Relaxed point defects in CoAl3 (C2/m)

Each is one defect in a periodic cell, named by the atoms that it adds and removes. Nearby atoms may have rearranged, and its site needn't be the most stable one. Unless it was free, the lattice is the bulk crystal's, which may come from another functional.

One interstitial Br atom (Al48BrCo16), relaxed in r2SCAN with the lattice free:
65
Lattice="-5.1813 -2.0228 -6.6757 8.456 -6.182 0.0261 -16.8746 -4.069 -0.0053" pbc="T T T"
Al -4.574 -10.02 -6.452
Al -12.421 -8.178 -6.27
Al -18.433 -6.034 -6.064
Br -15.735 -5.286 -6.08
Al -9.658 -8.091 -5.963
Al -7.016 -8.056 -5.967
Al -9.826 -4.059 -6.006
Al -7.09 -4.054 -5.988
Al 1.357 -6.341 -5.907
Al -1.343 -6.124 -5.916
Co -10.752 -10.116 -5.235
Co -2.311 -8.194 -5.187
Co -10.799 -6.135 -5.214
Co -2.212 -4.027 -5.187
Al -4.613 -4.017 -4.888
Al -13.072 -10.296 -4.781
Al -4.638 -8.022 -4.792
Al -13.099 -6.103 -4.745
Co -14.352 -8.221 -4.566
Co -5.948 -10.109 -4.485
Co -6.047 -6.048 -4.507
Al 0.06 -4.167 -4.49
Co -6.069 -2.018 -4.537
Al -0.048 -8.209 -4.385
Al -8.475 -6.073 -4.415
Al -8.552 -9.917 -4.336
Al -3.135 -6.042 -3.995
Al -11.614 -3.987 -4.023
Al -3.069 -2.022 -3.952
Al -11.502 -8.201 -3.861
Al -6.791 -4.037 -3.369
Al -6.811 -8.076 -3.305
Al -15.231 -6.125 -3.313
Al 1.593 -6.142 -3.298
Al -10.595 -6.062 -2.753
Al -2.112 -8.116 -2.675
Al -1.965 -4.09 -2.642
Al -10.493 -10.216 -2.546
Al -13.653 -4.081 -2.269
Al -5.191 -1.952 -2.268
Co -7.641 -10.224 -2.173
Al -13.608 -8.136 -2.237
Al -5.236 -6.046 -2.224
Co 0.808 -4.063 -2.162
Co 0.832 -8.193 -2.105
Co -7.721 -6.038 -2.01
Al -9.013 -3.974 -1.992
Al -9.012 -8.125 -1.807
Al -0.585 -2.017 -1.839
Al -0.569 -6.194 -1.703
Co -2.958 -6.107 -1.471
Co -11.37 -4.071 -1.512
Co -2.943 -1.977 -1.486
Co -11.329 -8.091 -1.418
Al -4.012 -8.11 -0.833
Al -3.851 -4.034 -0.786
Al -6.554 -3.928 -0.782
Al -6.62 -8.419 -0.713
Al -12.446 -6.097 -0.71
Al 1.894 -5.88 -0.679
Al 1.801 -2.066 -0.661
Al 4.586 -6.123 -0.643
Al -9.773 -6.005 -0.254
Al -0.102 -4.024 -0.021
Al -0.107 -0.042 -0.038
